Relaxed structures from a DFT study of an O vacancy holding one H in amorphous In-Zn oxide (In:Zn = 1:5)

They can include metastable forms and reference structures, such as a clean host or a free molecule. Learned potentials proposed many of the starting structures, and made any amorphous part.

A periodic cell (HIn12O77Zn60, charge +1), relaxed in r2SCAN:
150
Lattice="12.2446 0 0 0 12.2446 0 0 0 12.2446" pbc="T T T"
O 9.211 11.112 0.043
In 10.213 5.978 0.361
Zn 7.407 10.358 0.394
O 5.793 11.224 0.39
Zn 7.751 3.216 0.641
O 3.887 7.819 0.765
In 5.884 1.033 0.922
Zn 11.885 1.611 0.89
O 5.725 3.184 0.972
O 0.609 6.834 1.006
O 10.146 7.952 1.033
O 0.791 0.057 1.207
O 0.99 3.045 1.296
Zn 3.96 11.089 1.291
Zn 11.835 8.62 1.549
O 1.282 9.618 1.549
O 3.889 0.833 1.677
In 5.662 6.739 1.683
Zn 2.185 7.852 1.657
Zn 2.129 1.534 1.902
Zn 0.446 4.951 1.956
O 4.071 5.321 1.998
Zn 8.489 8.264 1.965
O 10.418 1.204 2.058
H 7.53 6.048 2.065
In 9.643 11.44 2.125
O 10.666 5.094 2.229
O 7.964 10.113 2.29
O 8.274 3.137 2.524
Zn 10.217 3.19 2.534
Zn 4.937 3.657 2.735
O 11.095 10.037 2.813
O 6.295 0.604 3.039
O 4.497 10.605 3.082
In 0.779 11.098 3.094
Zn 6.481 10.862 3.242
Zn 7.895 4.887 3.317
O 2.611 7.657 3.526
O 5.748 7.692 3.5
O 2.191 0.407 3.647
Zn 2.924 5.702 3.586
Zn 7.791 1.614 3.724
O 1.199 4.963 3.694
O 8.991 7.713 3.76
Zn 4.136 8.851 3.795
In 4.281 0.496 3.903
Zn 10.372 6.158 3.912
O 8.993 0.051 3.987
Zn 10.663 1.056 4.116
O 6.159 4.571 4.103
O 4.128 2.608 4.179
O 11.051 2.916 4.281
Zn 10.429 8.956 4.335
Zn 7.369 8.306 4.639
Zn 1.182 8.11 4.718
O 11.958 12.116 4.668
O 11.598 7.388 4.817
O 9.089 5.041 4.924
Zn 5.535 6.23 4.905
Zn 0.384 3.872 4.987
O 1.292 10.046 4.971
O 7.033 10.164 4.982
Zn 1.345 0.806 5.283
O 3.77 5.534 5.424
O 7.971 2.33 5.535
Zn 8.652 11.165 5.506
Zn 9.759 3.316 5.705
Zn 6.574 3.647 5.73
O 4.115 8.86 5.756
O 1.557 2.611 6.022
In 3.501 3.45 5.995
O 10.128 9.96 5.952
O 4.369 11.777 5.976
O 6.832 7.09 6.086
Zn 2.854 10.372 6.077
Zn 5.589 10.102 6.226
Zn 11.99 10.759 6.196
Zn 8.426 6.049 6.436
O 11.684 4.696 6.52
Zn 3.429 7.162 6.505
O 1.525 7.659 6.632
O 5.342 2.398 6.948
In 11.915 6.668 6.89
Zn 7.132 1.32 7.01
O 0.834 12.217 7.084
O 10.532 2.244 7.192
O 8.188 11.934 7.209
Zn 0.182 1.77 7.312
O 7.035 4.696 7.37
O 9.844 7.046 7.469
Zn 9.895 9.023 7.64
Zn 4.695 0.482 7.71
O 6.236 9.289 7.872
Zn 6.303 7.261 7.979
O 11.853 9.64 8.03
Zn 9.492 0.887 8.102
O 3.417 4.191 8.088
O 2.813 10.1 8.121
Zn 11.332 3.901 8.218
O 4.172 7.126 8.341
Zn 5.366 3.89 8.36
Zn 8.198 3.772 8.563
In 1.353 8.641 8.6
Zn 7.461 10.658 8.589
Zn 1.935 11.81 8.602
Zn 4.446 9.138 8.664
O 3.218 1.017 8.785
O 7.899 1.941 8.758
O 0.787 6.551 8.896
O 0.469 2.748 9.037
Zn 2.452 2.801 9.07
Zn 2.796 5.84 9.053
O 6.003 11.95 9.092
O 9.808 4.53 9.229
Zn 9.364 6.511 9.327
O 9.101 9.717 9.312
Zn 11.054 10.689 9.473
O 10.405 0.215 9.631
O 7.383 6.704 9.568
Zn 12.004 1.28 10.142
Zn 6.624 1.492 10.146
O 5.993 3.681 10.157
O 1.185 12.241 10.389
O 5.116 9.231 10.49
O 1.726 8.576 10.697
Zn 5.188 11.251 10.746
O 10.508 7.131 10.759
Zn 3.04 0.757 10.877
Zn 10.301 3.723 10.937
Zn 7.021 5.177 10.863
Zn 6.422 7.871 10.907
O 2.379 5.543 10.997
In 0.522 6.762 11.031
O 2.767 2.762 11.063
O 4.967 1.141 11.189
O 11.567 9.923 11.196
Zn 9.385 0.604 11.382
In 9.678 9.053 11.359
O 10.828 2.005 11.543
Zn 4.635 3.13 11.517
Zn 3.479 8.924 11.466
O 11.836 4.823 11.62
Zn 1.341 3.853 11.732
O 3.194 10.941 11.769
O 7.7 1.485 11.911
O 8.689 4.64 11.89
O 5.714 6.211 11.898
In 1.057 10.76 11.94
Zn 3.732 5.934 12.235
O 7.746 8.483 12.199

A periodic cell (HIn12O77Zn60, charge +1), relaxed in HSE06:
150
Lattice="12.2446 0 0 0 12.2446 0 0 0 12.2446" pbc="T T T"
O 9.228 11.122 0.059
In 10.22 5.982 0.358
Zn 7.424 10.376 0.399
O 5.803 11.233 0.386
Zn 7.745 3.215 0.638
O 3.875 7.825 0.772
In 5.877 1.033 0.917
Zn 11.884 1.612 0.891
O 5.721 3.173 0.97
O 0.606 6.846 0.99
O 10.139 7.944 1.024
O 0.788 0.059 1.218
O 0.991 3.044 1.289
Zn 3.973 11.103 1.29
Zn 11.828 8.641 1.512
O 1.278 9.635 1.551
O 3.893 0.841 1.679
In 5.641 6.715 1.696
Zn 2.17 7.866 1.664
Zn 2.124 1.523 1.908
Zn 0.436 4.956 1.954
O 4.064 5.317 2.004
Zn 8.499 8.279 1.963
O 10.413 1.203 2.05
H 7.503 6.064 2.059
In 9.651 11.437 2.128
O 10.659 5.102 2.223
O 7.97 10.121 2.29
O 8.273 3.138 2.52
Zn 10.209 3.198 2.544
Zn 4.932 3.651 2.738
O 11.096 10.04 2.807
O 6.288 0.605 3.03
O 4.503 10.606 3.084
In 0.781 11.093 3.097
Zn 6.486 10.867 3.244
Zn 7.89 4.874 3.332
O 2.603 7.66 3.527
O 5.744 7.681 3.494
O 2.205 0.385 3.643
Zn 2.913 5.708 3.597
Zn 7.795 1.602 3.712
O 1.196 4.954 3.685
O 8.991 7.718 3.758
Zn 4.137 8.847 3.791
In 4.285 0.493 3.895
Zn 10.368 6.166 3.911
O 9.001 0.045 3.979
Zn 10.676 1.048 4.094
O 6.155 4.565 4.11
O 4.131 2.595 4.191
O 11.049 2.911 4.28
Zn 10.436 8.953 4.337
Zn 7.362 8.299 4.633
O 11.974 12.12 4.65
Zn 1.181 8.116 4.73
O 11.598 7.384 4.827
O 9.093 5.042 4.927
Zn 5.538 6.226 4.906
Zn 0.382 3.871 4.984
O 1.292 10.05 4.97
O 7.038 10.158 4.981
Zn 1.362 0.799 5.275
O 3.772 5.526 5.428
O 7.968 2.322 5.522
Zn 8.658 11.158 5.505
Zn 9.754 3.302 5.694
Zn 6.579 3.638 5.736
O 4.114 8.854 5.751
O 1.57 2.609 6.004
In 3.503 3.448 5.992
O 10.145 9.962 5.952
O 4.368 11.777 5.972
O 6.837 7.085 6.088
Zn 2.858 10.361 6.083
Zn 5.587 10.101 6.215
Zn 11.997 10.769 6.192
Zn 8.432 6.05 6.44
O 11.707 4.699 6.529
Zn 3.42 7.162 6.506
O 1.514 7.654 6.642
O 5.339 2.393 6.949
In 11.919 6.659 6.886
Zn 7.148 1.326 7.01
O 0.835 12.226 7.073
O 10.533 2.245 7.188
O 8.197 11.934 7.204
Zn 0.189 1.783 7.294
O 7.044 4.688 7.368
O 9.863 7.046 7.475
Zn 9.929 9.025 7.648
Zn 4.682 0.482 7.712
O 6.225 9.296 7.87
Zn 6.303 7.272 7.977
Zn 9.496 0.889 8.109
O 3.415 4.182 8.08
O 11.864 9.656 8.055
O 2.797 10.086 8.123
Zn 11.318 3.896 8.213
O 4.168 7.119 8.337
Zn 5.365 3.889 8.355
Zn 8.185 3.769 8.583
In 1.342 8.634 8.601
Zn 7.464 10.658 8.576
Zn 1.919 11.801 8.599
Zn 4.436 9.126 8.663
O 3.205 1.002 8.787
O 7.9 1.937 8.757
O 0.781 6.553 8.894
O 0.464 2.742 9.024
Zn 2.787 5.834 9.049
Zn 2.447 2.793 9.065
O 6.008 11.953 9.092
O 9.802 4.524 9.235
Zn 9.37 6.509 9.332
O 9.114 9.715 9.318
Zn 11.057 10.685 9.51
O 10.403 0.213 9.636
O 7.381 6.711 9.569
Zn 11.998 1.281 10.132
Zn 6.633 1.474 10.148
O 6.007 3.691 10.15
O 1.172 12.23 10.391
O 5.099 9.232 10.488
O 1.724 8.551 10.68
Zn 5.189 11.245 10.747
O 10.514 7.134 10.764
Zn 3.032 0.76 10.868
Zn 7.011 5.199 10.877
Zn 6.421 7.885 10.916
Zn 10.304 3.735 10.951
O 2.376 5.538 10.998
In 0.525 6.756 11.026
O 2.772 2.762 11.053
O 4.966 1.13 11.188
O 11.569 9.921 11.241
Zn 9.395 0.611 11.398
In 9.68 9.049 11.357
O 10.836 2.011 11.541
Zn 4.65 3.111 11.498
Zn 3.463 8.935 11.47
O 11.836 4.836 11.63
Zn 1.353 3.856 11.739
O 3.179 10.943 11.777
O 7.695 1.48 11.914
O 8.69 4.652 11.901
O 5.706 6.23 11.911
In 1.053 10.783 11.956
Zn 3.72 5.968 12.232
O 7.759 8.511 12.177

A periodic cell (HIn12O77Zn60, charge -1), relaxed in r2SCAN:
150
Lattice="12.2446 0 0 0 12.2446 0 0 0 12.2446" pbc="T T T"
Zn 3.627 5.895 0.123
O 9.073 11.107 0.085
In 10.033 6.023 0.422
Zn 7.293 10.12 0.429
O 5.781 11.183 0.431
Zn 7.706 3.245 0.626
O 3.74 7.861 0.704
In 5.901 1.011 0.908
Zn 11.882 1.584 0.855
O 5.707 3.183 0.97
O 0.508 6.874 0.991
O 9.975 7.996 1.141
O 0.81 0.065 1.183
O 1.002 3.03 1.239
Zn 3.925 11.099 1.275
In 5.646 7.019 1.542
Zn 11.709 8.651 1.539
O 1.173 9.633 1.57
O 3.9 0.845 1.664
Zn 0.448 4.914 1.728
Zn 2.084 7.883 1.65
Zn 2.142 1.538 1.846
O 10.425 1.115 2.024
O 3.911 5.316 2.02
O 10.718 4.969 2.12
In 9.526 11.359 2.13
H 8.296 6.212 2.191
O 7.891 9.915 2.307
Zn 8.458 8.009 2.365
O 8.304 3.135 2.489
Zn 10.244 3.091 2.451
Zn 4.971 3.765 2.715
O 11.043 10.062 2.866
O 6.302 0.606 3.018
O 4.43 10.635 3.081
In 0.736 11.136 3.091
Zn 8.137 4.961 3.247
Zn 6.426 10.846 3.159
O 2.526 7.672 3.523
O 2.183 0.446 3.611
Zn 2.746 5.706 3.567
O 5.639 7.782 3.552
Zn 7.76 1.668 3.721
O 0.889 5.093 3.661
Zn 4.031 8.893 3.825
In 4.279 0.54 3.882
Zn 11.085 5.742 3.939
O 8.946 0.067 3.96
O 6.332 4.649 3.974
Zn 10.634 1.025 4.076
O 4.189 2.659 4.158
O 11.114 2.883 4.224
O 8.837 7.944 4.273
Zn 10.456 8.979 4.412
Zn 5.479 6.228 4.726
O 11.985 12.183 4.685
O 9.362 5.081 4.831
O 11.61 7.399 4.833
Zn 1.18 8.156 4.787
Zn 7.042 8.505 4.82
Zn 0.488 3.752 4.977
O 1.259 10.082 4.979
O 6.911 10.392 4.988
Zn 1.424 0.801 5.291
O 3.736 5.501 5.343
O 8.015 2.468 5.502
Zn 8.623 11.194 5.51
Zn 9.867 3.347 5.686
Zn 6.852 3.992 5.692
Zn 8.799 6.651 5.821
O 4.072 8.886 5.789
O 1.667 2.619 6.029
In 3.644 3.438 6.031
O 6.849 6.94 5.993
O 10.158 10.084 5.978
O 4.239 11.832 5.976
Zn 2.796 10.381 6.127
Zn 11.993 10.853 6.226
Zn 5.49 10.265 6.261
O 11.768 4.683 6.478
Zn 3.442 7.109 6.503
O 1.555 7.617 6.673
Zn 7.142 1.424 6.946
In 11.909 6.665 6.916
O 5.31 2.233 6.962
O 0.927 0.01 7.074
O 10.609 2.246 7.164
O 8.197 12.042 7.18
Zn 0.254 1.782 7.33
O 9.862 7.172 7.407
O 6.775 4.668 7.473
Zn 9.964 9.125 7.653
O 6.316 9.353 7.744
Zn 4.685 0.462 7.758
Zn 6.376 6.779 7.848
Zn 9.487 0.966 8.11
O 11.9 9.809 8.056
O 2.819 10.053 8.146
Zn 11.357 3.917 8.196
O 3.519 4.162 8.162
O 4.372 7.064 8.227
Zn 5.388 3.594 8.418
Zn 8.178 3.925 8.538
Zn 4.558 9.066 8.514
Zn 7.487 10.694 8.531
In 1.305 8.634 8.613
Zn 1.933 11.752 8.64
O 7.925 2.061 8.701
O 3.194 0.981 8.838
O 0.297 6.792 8.919
O 0.484 2.768 9.054
Zn 2.474 2.806 9.074
O 6.056 11.992 9.106
O 9.84 4.564 9.186
Zn 9.416 6.563 9.268
O 9.137 9.804 9.282
Zn 3.677 5.759 9.516
O 7.444 6.591 9.49
Zn 11.041 10.744 9.537
O 10.361 0.271 9.659
Zn 6.675 1.488 10.133
Zn 11.97 1.315 10.155
O 6.03 3.497 10.213
O 5.036 9.274 10.389
O 1.104 12.215 10.38
Zn 6.27 7.778 10.692
O 1.636 8.616 10.711
Zn 5.229 11.241 10.743
Zn 6.863 5.175 10.811
Zn 3.021 0.708 10.898
Zn 10.252 3.782 10.942
O 10.396 7.126 10.852
O 2.292 5.561 10.986
O 5.09 6.08 10.987
In 0.435 6.76 11.012
O 2.756 2.726 11.072
O 4.96 1.073 11.203
In 9.579 9.067 11.347
O 11.462 9.957 11.285
Zn 9.365 0.588 11.431
Zn 3.432 8.934 11.378
Zn 4.614 3.075 11.542
O 10.785 2.047 11.557
Zn 1.311 3.858 11.621
O 11.798 4.825 11.636
O 8.575 4.668 11.842
O 7.645 8.473 11.826
O 3.141 10.96 11.77
O 7.691 1.492 11.919
In 1.02 10.726 11.934

A periodic cell (HIn12O77Zn60, charge -1), relaxed in HSE06:
150
Lattice="12.2446 0 0 0 12.2446 0 0 0 12.2446" pbc="T T T"
Zn 3.633 5.92 0.141
O 9.109 11.121 0.1
In 10.026 6.03 0.43
Zn 7.327 10.157 0.424
O 5.787 11.189 0.425
Zn 7.702 3.236 0.629
O 3.724 7.875 0.713
In 5.891 1.009 0.903
Zn 11.886 1.591 0.858
O 5.706 3.171 0.967
O 0.501 6.892 0.983
O 9.964 7.998 1.125
O 0.804 0.067 1.195
O 1.007 3.034 1.239
Zn 3.939 11.107 1.273
In 5.672 7.085 1.526
Zn 11.7 8.67 1.504
O 1.169 9.651 1.572
O 3.901 0.849 1.665
Zn 0.433 4.923 1.732
Zn 2.07 7.898 1.661
Zn 2.136 1.528 1.857
O 10.425 1.124 2.02
O 3.877 5.297 2.022
O 10.713 4.98 2.121
In 9.54 11.362 2.134
H 8.315 6.196 2.156
O 7.9 9.939 2.301
Zn 8.46 8.032 2.354
O 8.304 3.134 2.489
Zn 10.237 3.103 2.465
Zn 4.964 3.774 2.71
O 11.044 10.062 2.861
O 6.295 0.608 3.01
O 4.434 10.636 3.084
In 0.739 11.128 3.095
Zn 8.137 4.963 3.243
Zn 6.429 10.851 3.164
O 2.512 7.676 3.531
O 2.196 0.424 3.608
Zn 2.74 5.713 3.573
O 5.631 7.785 3.562
Zn 7.763 1.66 3.709
O 0.88 5.096 3.662
Zn 4.027 8.89 3.833
In 4.282 0.537 3.87
Zn 11.081 5.743 3.948
O 8.957 0.067 3.952
O 6.333 4.651 3.972
Zn 10.653 1.019 4.056
O 4.193 2.646 4.165
O 11.113 2.88 4.227
O 8.837 7.939 4.259
Zn 10.457 8.974 4.414
Zn 5.482 6.225 4.717
O 12 12.182 4.668
O 9.356 5.077 4.841
Zn 1.176 8.154 4.807
Zn 7.041 8.489 4.816
O 11.605 7.395 4.854
Zn 0.484 3.757 4.982
O 1.258 10.08 4.981
O 6.92 10.377 4.984
Zn 1.44 0.79 5.285
O 3.74 5.488 5.349
O 8.011 2.46 5.495
Zn 8.626 11.194 5.505
Zn 9.86 3.331 5.676
Zn 6.879 3.999 5.68
Zn 8.81 6.66 5.82
O 4.064 8.878 5.796
O 1.678 2.616 6.01
In 3.648 3.428 6.025
O 6.858 6.928 5.997
O 10.167 10.086 5.974
O 4.232 11.831 5.97
Zn 2.796 10.368 6.138
Zn 5.487 10.269 6.24
Zn 11.998 10.857 6.219
O 11.783 4.688 6.489
Zn 3.432 7.097 6.513
O 1.547 7.608 6.691
Zn 7.145 1.432 6.948
In 11.911 6.657 6.927
O 5.298 2.219 6.961
O 0.925 0.016 7.064
O 10.609 2.245 7.16
O 8.198 12.045 7.172
Zn 0.26 1.791 7.31
O 9.876 7.175 7.411
O 6.781 4.651 7.469
Zn 9.992 9.129 7.656
O 6.298 9.381 7.739
Zn 4.67 0.458 7.762
Zn 6.369 6.733 7.847
Zn 9.484 0.966 8.113
O 11.909 9.824 8.071
Zn 11.344 3.907 8.191
O 3.52 4.148 8.155
O 4.374 7.047 8.229
O 2.801 10.039 8.151
Zn 5.388 3.585 8.406
Zn 4.555 9.052 8.507
Zn 7.487 10.699 8.519
Zn 8.166 3.915 8.564
In 1.289 8.632 8.62
Zn 1.913 11.743 8.639
O 7.921 2.053 8.7
O 3.179 0.964 8.844
O 0.284 6.799 8.927
O 0.481 2.759 9.037
Zn 2.47 2.797 9.072
O 6.056 11.997 9.112
O 9.836 4.554 9.191
Zn 9.415 6.553 9.271
O 9.155 9.811 9.277
Zn 3.677 5.751 9.529
O 7.44 6.575 9.493
Zn 11.042 10.748 9.561
O 10.358 0.275 9.661
Zn 11.965 1.317 10.143
Zn 6.675 1.478 10.138
O 6.04 3.498 10.2
O 5.012 9.268 10.384
O 1.087 12.204 10.383
Zn 6.268 7.787 10.69
O 1.629 8.593 10.698
Zn 5.231 11.228 10.741
Zn 6.855 5.18 10.83
Zn 3.016 0.707 10.894
O 10.393 7.12 10.86
Zn 10.262 3.798 10.959
O 2.292 5.562 11.002
O 5.085 6.076 10.994
In 0.437 6.754 11.014
O 2.76 2.726 11.063
O 4.956 1.066 11.207
In 9.589 9.062 11.332
O 11.47 9.949 11.31
Zn 9.375 0.602 11.445
Zn 3.412 8.94 11.381
Zn 4.627 3.058 11.527
O 10.799 2.054 11.554
Zn 1.33 3.865 11.639
O 11.802 4.838 11.654
O 7.653 8.535 11.768
O 3.124 10.962 11.777
O 7.685 1.484 11.923
O 8.58 4.67 11.857
In 1.014 10.746 11.949

A periodic cell (HIn12O77Zn60, charge +1), relaxed in r2SCAN:
150
Lattice="12.2446 0 0 0 12.2446 0 0 0 12.2446" pbc="T T T"
Zn 3.757 5.958 0.075
O 9.208 11.098 0.082
H 7.713 7.945 0.186
In 10.183 6.012 0.381
Zn 7.423 10.333 0.432
O 5.807 11.196 0.378
Zn 7.745 3.233 0.651
O 3.876 7.876 0.796
In 5.907 1.024 0.91
Zn 11.907 1.579 0.877
O 5.737 3.188 0.99
O 0.519 6.878 1.028
O 9.915 7.977 1.089
O 0.826 0.061 1.21
O 1.017 3.039 1.281
Zn 3.976 11.095 1.29
Zn 2.151 7.901 1.649
Zn 11.706 8.593 1.593
O 1.183 9.611 1.555
O 3.916 0.844 1.67
In 5.786 6.896 1.682
Zn 0.466 4.904 1.809
Zn 2.154 1.526 1.889
O 10.437 1.122 2.036
O 4.112 5.404 2.049
O 10.696 5.008 2.169
In 9.603 11.352 2.174
Zn 8.327 7.962 2.329
O 7.936 9.948 2.284
Zn 10.266 3.1 2.449
O 8.319 3.122 2.519
Zn 4.995 3.735 2.738
O 11.072 9.995 2.881
O 6.319 0.596 3.015
O 4.481 10.628 3.088
In 0.77 11.102 3.093
Zn 6.473 10.845 3.19
Zn 8.118 4.743 3.545
O 2.543 7.683 3.53
O 2.206 0.418 3.63
Zn 2.834 5.737 3.568
O 5.61 7.737 3.633
Zn 7.779 1.617 3.747
O 0.977 5.09 3.685
Zn 4.048 8.899 3.838
In 4.299 0.527 3.889
O 8.986 0.055 3.99
Zn 11.096 5.761 3.979
Zn 10.671 1.038 4.092
O 6.29 4.6 4.075
O 4.178 2.652 4.165
O 11.095 2.902 4.239
O 8.857 7.802 4.187
Zn 10.428 8.912 4.412
O 11.979 12.132 4.669
Zn 1.186 8.168 4.774
Zn 7.094 8.466 4.794
O 9.423 5.079 4.91
Zn 5.531 6.209 4.852
O 11.64 7.387 4.872
Zn 0.471 3.761 4.984
O 1.306 10.089 4.983
O 6.975 10.347 5
Zn 1.406 0.748 5.298
O 3.744 5.513 5.379
O 7.965 2.446 5.522
Zn 8.666 11.19 5.542
Zn 9.809 3.294 5.701
Zn 6.551 3.749 5.807
O 4.109 8.906 5.812
Zn 8.835 6.638 5.897
O 1.616 2.568 6.011
In 3.543 3.437 6.01
O 10.163 10.02 5.984
O 4.307 11.839 5.977
O 6.91 6.978 6.059
Zn 2.839 10.405 6.125
Zn 12.005 10.794 6.208
Zn 5.552 10.246 6.275
O 11.853 4.698 6.523
Zn 3.47 7.156 6.485
O 1.588 7.699 6.675
Zn 7.14 1.386 7.009
O 5.31 2.345 6.954
In 12.026 6.662 6.965
O 0.88 12.223 7.095
O 10.581 2.245 7.162
O 8.218 12.026 7.215
Zn 0.224 1.766 7.324
O 6.678 4.701 7.503
O 9.977 7.136 7.461
Zn 4.702 0.491 7.734
Zn 9.97 9.098 7.677
O 6.318 9.326 7.793
Zn 6.308 6.737 7.872
Zn 9.477 0.987 8.15
O 3.35 4.161 8.103
O 11.924 9.71 8.058
Zn 11.305 3.902 8.178
O 2.861 10.107 8.151
O 4.255 7.034 8.316
Zn 5.236 3.743 8.478
Zn 8.094 3.96 8.544
Zn 4.544 9.066 8.514
Zn 7.49 10.685 8.548
In 1.397 8.68 8.647
Zn 1.954 11.795 8.636
O 7.903 2.085 8.73
O 3.225 1.007 8.823
O 0.845 6.578 8.934
O 0.444 2.759 9.045
Zn 2.417 2.767 9.089
Zn 2.831 5.828 9.097
O 6.054 12.009 9.09
O 9.795 4.555 9.188
Zn 9.395 6.546 9.283
O 9.158 9.798 9.305
O 7.421 6.581 9.524
Zn 11.103 10.789 9.454
O 10.386 0.28 9.667
Zn 6.652 1.536 10.142
Zn 12.002 1.311 10.178
O 5.966 3.624 10.238
O 1.165 0 10.399
O 5.045 9.266 10.392
Zn 6.228 7.784 10.573
O 1.714 8.6 10.746
Zn 5.225 11.257 10.714
O 10.514 7.159 10.779
Zn 3.051 0.728 10.905
Zn 10.29 3.76 10.916
Zn 6.987 5.149 10.913
O 2.754 2.736 11.079
O 2.395 5.562 11.052
In 0.533 6.777 11.056
O 4.979 1.121 11.2
O 11.584 9.99 11.177
In 9.746 9.115 11.316
Zn 9.399 0.615 11.439
Zn 3.494 8.942 11.47
O 10.824 2.053 11.577
Zn 4.605 3.104 11.577
O 11.843 4.842 11.622
Zn 1.342 3.859 11.685
O 7.677 8.604 11.707
O 5.663 6.27 11.794
O 3.192 10.961 11.784
O 7.713 1.494 11.92
O 8.686 4.652 11.899
In 1.074 10.753 11.955

A periodic cell (HIn12O77Zn60, charge +1), relaxed in HSE06:
150
Lattice="12.2446 0 0 0 12.2446 0 0 0 12.2446" pbc="T T T"
Zn 3.749 5.99 0.08
O 9.211 11.099 0.093
H 7.712 7.944 0.176
In 10.182 6.019 0.377
Zn 7.429 10.33 0.444
O 5.818 11.203 0.372
Zn 7.739 3.229 0.655
O 3.865 7.889 0.795
In 5.901 1.021 0.907
Zn 11.906 1.586 0.879
O 5.733 3.175 0.989
O 0.519 6.895 1.012
O 9.91 7.973 1.075
O 0.821 0.067 1.22
O 1.018 3.045 1.279
Zn 3.992 11.105 1.288
Zn 11.703 8.616 1.556
O 1.185 9.632 1.56
O 3.92 0.849 1.67
In 5.789 6.883 1.685
Zn 2.142 7.918 1.654
Zn 0.449 4.913 1.809
Zn 2.15 1.516 1.894
O 10.428 1.128 2.025
O 4.115 5.41 2.054
O 10.687 5.024 2.162
In 9.609 11.35 2.172
Zn 8.335 7.974 2.33
O 7.943 9.961 2.289
O 8.317 3.129 2.521
Zn 10.255 3.114 2.462
Zn 4.992 3.736 2.74
O 11.071 10 2.872
O 6.313 0.601 3.01
O 4.489 10.631 3.09
In 0.774 11.099 3.097
Zn 6.478 10.854 3.201
Zn 8.106 4.754 3.538
O 2.537 7.688 3.53
O 2.22 0.399 3.625
Zn 2.833 5.746 3.577
O 5.612 7.73 3.63
Zn 7.785 1.611 3.736
O 0.974 5.092 3.678
Zn 4.056 8.894 3.834
In 4.302 0.525 3.88
O 8.994 0.051 3.979
Zn 11.082 5.771 3.979
Zn 10.684 1.032 4.065
O 6.287 4.59 4.086
O 4.174 2.642 4.172
O 11.091 2.899 4.238
O 8.864 7.81 4.189
Zn 10.437 8.918 4.416
O 11.995 12.139 4.649
Zn 5.539 6.205 4.846
Zn 1.188 8.171 4.784
Zn 7.094 8.454 4.791
O 9.414 5.08 4.906
O 11.641 7.387 4.88
Zn 0.464 3.769 4.981
O 1.303 10.091 4.983
O 6.984 10.335 5.001
Zn 1.419 0.751 5.287
O 3.749 5.505 5.385
O 7.965 2.434 5.518
Zn 8.673 11.187 5.538
Zn 9.802 3.286 5.688
Zn 6.556 3.732 5.809
O 4.106 8.901 5.809
Zn 8.844 6.644 5.896
O 1.625 2.575 5.99
In 3.544 3.434 6.005
O 10.181 10.027 5.988
O 4.303 11.841 5.972
O 6.916 6.971 6.063
Zn 2.843 10.394 6.129
Zn 12.013 10.809 6.203
Zn 5.549 10.249 6.259
O 11.855 4.703 6.527
Zn 3.463 7.155 6.489
O 1.577 7.69 6.684
Zn 7.153 1.386 7.014
O 5.304 2.339 6.951
In 12.027 6.655 6.961
O 0.883 12.235 7.081
O 10.58 2.247 7.158
O 8.229 12.023 7.21
Zn 0.228 1.779 7.303
O 6.684 4.688 7.502
O 9.995 7.143 7.464
Zn 4.687 0.492 7.735
Zn 10.008 9.106 7.687
O 6.304 9.348 7.79
Zn 6.307 6.713 7.871
O 3.348 4.147 8.099
O 11.939 9.729 8.089
Zn 9.485 0.983 8.153
Zn 11.296 3.896 8.174
O 2.846 10.091 8.152
O 4.252 7.024 8.314
Zn 5.238 3.739 8.47
Zn 4.541 9.056 8.512
Zn 7.493 10.688 8.535
Zn 8.088 3.946 8.56
In 1.388 8.671 8.646
Zn 1.935 11.783 8.63
O 7.908 2.076 8.73
O 3.21 0.988 8.829
O 0.836 6.577 8.933
O 0.441 2.751 9.031
Zn 2.414 2.754 9.088
Zn 2.822 5.818 9.094
O 6.059 12.019 9.088
O 9.792 4.551 9.192
Zn 9.397 6.542 9.282
O 9.172 9.792 9.315
O 7.416 6.581 9.526
Zn 11.112 10.781 9.506
O 10.383 0.274 9.673
Zn 6.66 1.527 10.148
Zn 11.994 1.311 10.164
O 5.977 3.624 10.23
O 5.033 9.266 10.39
O 1.143 12.227 10.395
Zn 6.224 7.789 10.583
O 1.707 8.579 10.728
Zn 5.234 11.254 10.709
O 10.511 7.161 10.783
Zn 3.044 0.723 10.899
Zn 10.292 3.773 10.931
Zn 6.976 5.161 10.925
O 2.756 2.73 11.072
O 2.391 5.557 11.057
In 0.535 6.772 11.053
O 4.979 1.108 11.201
O 11.581 9.98 11.239
In 9.741 9.109 11.315
Zn 9.405 0.619 11.453
Zn 3.477 8.955 11.464
O 10.833 2.057 11.571
Zn 4.617 3.082 11.561
O 11.841 4.857 11.635
Zn 1.357 3.862 11.697
O 7.68 8.608 11.709
O 5.65 6.279 11.794
O 3.175 10.965 11.791
O 7.708 1.491 11.927
O 8.685 4.66 11.911
In 1.069 10.776 11.973
